Relaxed surfaces of TaSe2 (P-6m2)

Miller indices refer to the conventional cell with roughly a = 3.5 Å, c = 26.9 Å. A slab's termination, or an adsorbate's site, needn't be the most stable one. Unless it was free, the lattice is the bulk crystal's, which may come from another functional.

A (0001) slab with N added as an adsorbate (NSe32Ta16), relaxed in RPBE with the first 24 atoms held:
49
Lattice="6.8891 0 0 -3.4446 5.9661 0 0 0 37.4568" pbc="T T F"
Se 0 1.989 4.082
Se 3.445 1.989 4.082
Se -1.722 4.972 4.082
Se 1.722 4.972 4.082
Ta 0 0 5.779
Ta 3.445 0 5.779
Ta -1.722 2.983 5.779
Ta 1.722 2.983 5.779
Se 0 1.989 7.476
Se 3.445 1.989 7.476
Se -1.722 4.972 7.476
Se 1.722 4.972 7.476
Se 1.722 0.994 12.56
Se 5.167 0.994 12.56
Se 0 3.977 12.56
Se 3.445 3.977 12.56
Ta 0 0 14.239
Ta 3.445 0 14.239
Ta -1.722 2.983 14.239
Ta 1.722 2.983 14.239
Se 1.722 0.994 15.924
Se 5.167 0.994 15.924
Se 0 3.977 15.924
Se 3.445 3.977 15.924
Se 0 0 21.098
Se 3.445 0.001 21.091
Se 1.723 2.982 21.091
Se 5.166 2.982 21.091
Ta 0 1.995 22.79
Ta 3.445 1.989 22.791
Ta -1.717 4.968 22.79
Ta 1.717 4.968 22.79
Se 0 0 24.483
Se 3.445 0.001 24.49
Se 1.723 2.982 24.49
Se 5.166 2.982 24.49
Se 1.735 1.002 29.638
Se 5.154 1.002 29.638
Se 0 3.977 29.587
Se 3.445 3.963 29.638
Ta 0 0 31.295
Ta -1.67 3.013 31.328
Ta 1.67 3.013 31.328
Ta 0 5.906 31.328
Se 1.815 1.048 33.094
Se 5.074 1.048 33.094
Se 3.445 3.87 33.094
Se 0 3.977 33.078
N 0 0 33.385

A (0001) slab with N added as an adsorbate (NSe32Ta16), relaxed in RPBE with the first 24 atoms held:
49
Lattice="6.8891 0 0 -3.4446 5.9661 0 0 0 37.4568" pbc="T T F"
Se 0 1.989 4.082
Se 3.445 1.989 4.082
Se -1.722 4.972 4.082
Se 1.722 4.972 4.082
Ta 0 0 5.779
Ta 3.445 0 5.779
Ta -1.722 2.983 5.779
Ta 1.722 2.983 5.779
Se 0 1.989 7.476
Se 3.445 1.989 7.476
Se -1.722 4.972 7.476
Se 1.722 4.972 7.476
Se 1.722 0.994 12.56
Se 5.167 0.994 12.56
Se 0 3.977 12.56
Se 3.445 3.977 12.56
Ta 0 0 14.239
Ta 3.445 0 14.239
Ta -1.722 2.983 14.239
Ta 1.722 2.983 14.239
Se 1.722 0.994 15.924
Se 5.167 0.994 15.924
Se 0 3.977 15.924
Se 3.445 3.977 15.924
Se 0 0 21.087
Se 3.445 0 21.087
Se -1.722 2.983 21.087
Se 1.722 2.983 21.087
Ta 0 1.989 22.784
Ta 3.445 1.989 22.784
Ta -1.723 4.972 22.784
Ta 1.723 4.972 22.784
Se 0 0 24.483
Se 3.445 0 24.482
Se -1.722 2.983 24.483
Se 1.722 2.983 24.483
Se 1.781 0.961 29.646
Se 5.109 0.961 29.646
Se 0 4.045 29.646
Se 3.445 3.977 29.627
Ta 3.445 0 31.387
N 0 1.989 31.387
Ta 1.769 3.01 31.39
Ta 5.12 3.01 31.39
Ta 3.445 5.912 31.39
Se 1.786 0.958 33.131
Se 5.104 0.958 33.131
Se 0 4.05 33.131
Se 3.445 3.977 33.152

A (0001) slab with S added as an adsorbate (SSe32Ta16), relaxed in RPBE with the first 24 atoms held:
49
Lattice="6.8891 0 0 -3.4446 5.9661 0 0 0 37.4568" pbc="T T F"
Se 1.722 0.994 4.125
Se 5.167 0.994 4.125
Se 0 3.977 4.125
Se 3.445 3.977 4.125
Ta 0 0 5.822
Ta 3.445 0 5.822
Ta -1.722 2.983 5.822
Ta 1.722 2.983 5.822
Se 1.722 0.994 7.519
Se 5.167 0.994 7.519
Se 0 3.977 7.519
Se 3.445 3.977 7.519
Se 0 0 12.615
Se 3.445 0 12.615
Se -1.722 2.983 12.615
Se 1.722 2.983 12.615
Ta 0 1.989 14.298
Ta 3.445 1.989 14.298
Ta -1.722 4.972 14.298
Ta 1.722 4.972 14.298
Se 0 0 15.982
Se 3.445 0 15.982
Se -1.722 2.983 15.982
Se 1.722 2.983 15.982
Se 1.722 1.001 21.157
Se 5.167 1.001 21.157
Se 0 3.984 21.156
Se 3.445 3.984 21.156
Ta 0 0.006 22.854
Ta 3.444 0.006 22.854
Ta -1.722 2.99 22.854
Ta 1.722 2.99 22.854
Se 1.722 1.001 24.552
Se 5.167 1.001 24.552
Se 0 3.984 24.553
Se 3.445 3.984 24.553
Se 0.02 2.145 29.667
Se 3.424 2.145 29.667
Se 1.722 5.093 29.667
Se -1.722 5.117 29.896
Ta 3.579 0.223 31.401
Ta 6.754 0.223 31.401
Ta 5.167 2.972 31.401
Ta 1.722 3.128 31.405
Se -1.722 5.117 32.955
Se 0.014 2.142 33.14
Se 3.43 2.142 33.14
Se 1.722 5.1 33.14
S -1.722 5.118 35.084

A (0001) slab with O added as an adsorbate (OSe24Ta12), relaxed in RPBE with the first 27 atoms held:
37
Lattice="0 5.9661 0 -5.1668 2.9831 0 0 0 37.4568" pbc="T T F"
Se -3.445 1.989 6.165
Se 0 1.989 6.165
Se -1.722 4.972 6.165
Ta 0 0 7.87
Ta -1.722 2.983 7.87
Ta -3.445 5.966 7.87
Se -3.445 1.989 9.564
Se 0 1.989 9.564
Se -1.722 4.972 9.564
Se -1.722 0.994 12.56
Se -3.445 3.977 12.56
Se 0 3.977 12.56
Ta 0 0 14.239
Ta -1.722 2.983 14.239
Ta -3.445 5.966 14.239
Se -1.722 0.994 15.924
Se -3.445 3.977 15.924
Se 0 3.977 15.924
Se 0 0 18.975
Se -1.722 2.983 18.975
Se -3.445 5.966 18.975
Ta -3.445 1.989 20.658
Ta 0 1.989 20.658
Ta -1.722 4.972 20.658
Se 0 0 22.342
Se -1.722 2.983 22.342
Se -3.445 5.966 22.342
Se -2.939 3.697 27.511
Se -4.671 6.663 27.511
Se -1.065 0.615 27.589
Ta -1.302 2.622 29.149
Ta -2.922 5.783 29.149
Ta -4.447 2.568 29.357
Se -2.769 3.871 30.897
Se -4.737 6.428 30.897
O -0.258 0.149 31.027
Se -1.821 1.051 31.172

A (0001) slab with O added as an adsorbate (OSe24Ta12), relaxed in RPBE with the first 27 atoms held:
37
Lattice="0 5.9661 0 -5.1668 2.9831 0 0 0 37.4568" pbc="T T F"
Se -1.722 0.994 6.165
Se -3.445 3.977 6.165
Se 0 3.977 6.165
Ta 0 0 7.866
Ta -1.722 2.983 7.866
Ta -3.445 5.966 7.866
Se -1.722 0.994 9.564
Se -3.445 3.977 9.564
Se 0 3.977 9.564
Se 0 0 12.615
Se -1.722 2.983 12.615
Se -3.445 5.966 12.615
Ta -3.445 1.989 14.298
Ta 0 1.989 14.298
Ta -1.722 4.972 14.298
Se 0 0 15.982
Se -1.722 2.983 15.982
Se -3.445 5.966 15.982
Se -1.722 0.994 19.032
Se -3.445 3.977 19.032
Se 0 3.977 19.032
Ta 0 0 20.718
Ta -1.722 2.983 20.718
Ta -3.445 5.966 20.718
Se -1.722 0.994 22.397
Se -3.445 3.977 22.397
Se 0 3.977 22.397
Se -2.669 2.425 27.44
Se -4.401 5.425 27.44
Se -0.795 5.507 27.518
Ta -1.032 3.501 29.078
Ta -2.651 6.306 29.078
Ta -4.175 3.556 29.284
Se -2.498 2.252 30.827
Se -4.466 5.66 30.827
O -5.153 2.991 30.955
Se -1.549 5.072 31.102

A (0001) slab with O added as an adsorbate (OSe24Ta12), relaxed in RPBE with the first 27 atoms held:
37
Lattice="0 5.9661 0 -5.1668 2.9831 0 0 0 37.4568" pbc="T T F"
Se -1.722 0.994 6.165
Se -3.445 3.977 6.165
Se 0 3.977 6.165
Ta 0 0 7.866
Ta -1.722 2.983 7.866
Ta -3.445 5.966 7.866
Se -1.722 0.994 9.564
Se -3.445 3.977 9.564
Se 0 3.977 9.564
Se 0 0 12.615
Se -1.722 2.983 12.615
Se -3.445 5.966 12.615
Ta -3.445 1.989 14.298
Ta 0 1.989 14.298
Ta -1.722 4.972 14.298
Se 0 0 15.982
Se -1.722 2.983 15.982
Se -3.445 5.966 15.982
Se -1.722 0.994 19.032
Se -3.445 3.977 19.032
Se 0 3.977 19.032
Ta 0 0 20.718
Ta -1.722 2.983 20.718
Ta -3.445 5.966 20.718
Se -1.722 0.994 22.397
Se -3.445 3.977 22.397
Se 0 3.977 22.397
Se 0 2.088 27.532
Se -1.723 5.071 27.532
Se -3.445 2.088 27.691
Ta -0.083 0.147 29.269
Ta -1.639 3.13 29.269
Ta -3.445 5.97 29.269
Se -3.445 2.09 30.845
Se 0 2.088 31.006
Se -1.722 5.071 31.006
O -3.445 2.09 32.519

A (0001) slab with O added as an adsorbate (OSe24Ta12), relaxed in RPBE with the first 27 atoms held:
37
Lattice="0 5.9661 0 -5.1668 2.9831 0 0 0 37.4568" pbc="T T F"
Se -1.722 0.994 6.165
Se -3.445 3.977 6.165
Se 0 3.977 6.165
Ta 0 0 7.866
Ta -1.722 2.983 7.866
Ta -3.445 5.966 7.866
Se -1.722 0.994 9.564
Se -3.445 3.977 9.564
Se 0 3.977 9.564
Se 0 0 12.615
Se -1.722 2.983 12.615
Se -3.445 5.966 12.615
Ta -3.445 1.989 14.298
Ta 0 1.989 14.298
Ta -1.722 4.972 14.298
Se 0 0 15.982
Se -1.722 2.983 15.982
Se -3.445 5.966 15.982
Se -1.722 0.994 19.032
Se -3.445 3.977 19.032
Se 0 3.977 19.032
Ta 0 0 20.718
Ta -1.722 2.983 20.718
Ta -3.445 5.966 20.718
Se -1.722 0.994 22.397
Se -3.445 3.977 22.397
Se 0 3.977 22.397
Se -3.612 2.086 27.482
Se -1.722 4.778 27.482
Se -4.999 5.069 27.482
O -1.722 0.994 29.158
Ta -5.141 2.968 29.268
Ta -1.722 3.013 29.268
Ta -3.47 5.951 29.268
Se -3.561 2.056 31.052
Se -1.722 4.837 31.052
Se -5.05 5.039 31.052

A (0001) slab with CO added as an adsorbate (COSe24Ta12), relaxed in RPBE with the first 27 atoms held:
38
Lattice="0 5.9661 0 -5.1668 2.9831 0 0 0 37.4568" pbc="T T F"
Se -3.445 1.989 6.165
Se 0 1.989 6.165
Se -1.722 4.972 6.165
Ta 0 0 7.87
Ta -1.722 2.983 7.87
Ta -3.445 5.966 7.87
Se -3.445 1.989 9.564
Se 0 1.989 9.564
Se -1.722 4.972 9.564
Se -1.722 0.994 12.56
Se -3.445 3.977 12.56
Se 0 3.977 12.56
Ta 0 0 14.239
Ta -1.722 2.983 14.239
Ta -3.445 5.966 14.239
Se -1.722 0.994 15.924
Se -3.445 3.977 15.924
Se 0 3.977 15.924
Se 0 0 18.975
Se -1.722 2.983 18.975
Se -3.445 5.966 18.975
Ta -3.445 1.989 20.658
Ta 0 1.989 20.658
Ta -1.722 4.972 20.658
Se 0 0 22.342
Se -1.722 2.983 22.342
Se -3.445 5.966 22.342
Se -3.391 3.914 27.385
Se -5.119 6.897 27.385
Se -1.671 6.892 27.384
Ta -1.671 2.907 29.081
Ta -3.402 5.907 29.08
Ta -5.106 8.889 29.081
Se -3.391 3.914 30.777
Se -5.118 6.897 30.777
Se -1.671 6.892 30.777
O -1.439 5.169 34.909
C -1.796 4.13 35.215

A (0001) slab with CO added as an adsorbate (COSe24Ta12), relaxed in RPBE with the first 27 atoms held:
38
Lattice="0 5.9661 0 -5.1668 2.9831 0 0 0 37.4568" pbc="T T F"
Se -1.722 0.994 6.165
Se -3.445 3.977 6.165
Se 0 3.977 6.165
Ta 0 0 7.866
Ta -1.722 2.983 7.866
Ta -3.445 5.966 7.866
Se -1.722 0.994 9.564
Se -3.445 3.977 9.564
Se 0 3.977 9.564
Se 0 0 12.615
Se -1.722 2.983 12.615
Se -3.445 5.966 12.615
Ta -3.445 1.989 14.298
Ta 0 1.989 14.298
Ta -1.722 4.972 14.298
Se 0 0 15.982
Se -1.722 2.983 15.982
Se -3.445 5.966 15.982
Se -1.722 0.994 19.032
Se -3.445 3.977 19.032
Se 0 3.977 19.032
Ta 0 0 20.718
Ta -1.722 2.983 20.718
Ta -3.445 5.966 20.718
Se -1.722 0.994 22.397
Se -3.445 3.977 22.397
Se 0 3.977 22.397
Se -3.507 2.025 27.467
Se -0.072 2.031 27.473
Se -1.794 5.013 27.473
Ta -0.057 0.033 29.164
Ta -1.794 3.032 29.17
Ta -3.523 6.004 29.17
Se -3.514 2.029 30.869
Se -0.072 2.023 30.863
Se -1.788 5.017 30.863
O -0.24 0.139 35.157
C -1.224 0.707 35.245

A (0001) slab with C added as an adsorbate (CSe24Ta12), relaxed in RPBE with the first 27 atoms held:
37
Lattice="0 5.9661 0 -5.1668 2.9831 0 0 0 37.4568" pbc="T T F"
Se -3.445 1.989 6.165
Se 0 1.989 6.165
Se -1.722 4.972 6.165
Ta 0 0 7.87
Ta -1.722 2.983 7.87
Ta -3.445 5.966 7.87
Se -3.445 1.989 9.564
Se 0 1.989 9.564
Se -1.722 4.972 9.564
Se -1.722 0.994 12.56
Se -3.445 3.977 12.56
Se 0 3.977 12.56
Ta 0 0 14.239
Ta -1.722 2.983 14.239
Ta -3.445 5.966 14.239
Se -1.722 0.994 15.924
Se -3.445 3.977 15.924
Se 0 3.977 15.924
Se 0 0 18.975
Se -1.722 2.983 18.975
Se -3.445 5.966 18.975
Ta -3.445 1.989 20.658
Ta 0 1.989 20.658
Ta -1.722 4.972 20.658
Se 0 0 22.342
Se -1.722 2.983 22.342
Se -3.445 5.966 22.342
Se -1.717 1.03 27.546
Se -0.005 4.014 27.546
Se -3.445 4.044 27.791
C -3.445 2.685 29.386
Ta -1.453 2.977 29.388
Ta -0.269 5.96 29.388
Ta -3.445 6.198 29.387
Se -3.445 4.045 30.983
Se -1.718 1.03 31.23
Se -0.004 4.014 31.23
